Relaxed crystal structures

AgGaTe2 (I-42d), relaxed in r2SCANh:
{"group": "I-42d", "cell": {"a": 6.369, "c": 12.056}, "sites": [["Ag", "4a", 0, 0, 0], ["Ga", "4b", 0, 0, 0.5], ["Te", "8d", 0.271, 0.25, 0.125]]}

Sm2GaTe (Cmcm), relaxed in r2SCAN:
{"group": "Cmcm", "cell": {"a": 4.456, "b": 23.71, "c": 4.255}, "sites": [["Sm", "4c", 0, 0.061, 0.25], ["Sm", "4c", 0, 0.3322, 0.25], ["Ga", "4c", 0, 0.4636, 0.25], ["Te", "4c", 0, 0.1933, 0.25]]}

Sc2GaTe (Cmcm), relaxed in r2SCAN:
{"group": "Cmcm", "cell": {"a": 4.094, "b": 22.299, "c": 3.96}, "sites": [["Sc", "4c", 0, 0.0596, 0.25], ["Sc", "4c", 0, 0.338, 0.25], ["Ga", "4c", 0, 0.4616, 0.25], ["Te", "4c", 0, 0.1918, 0.25]]}

Sc2GaTe (P63/mmc), relaxed in r2SCAN:
{"group": "P6_3/mmc", "cell": {"a": 3.873, "c": 14.303}, "sites": [["Sc", "4f", "1/3", "2/3", 0.6164], ["Te", "2c", "1/3", "2/3", 0.25], ["Ga", "2a", 0, 0, 0]]}
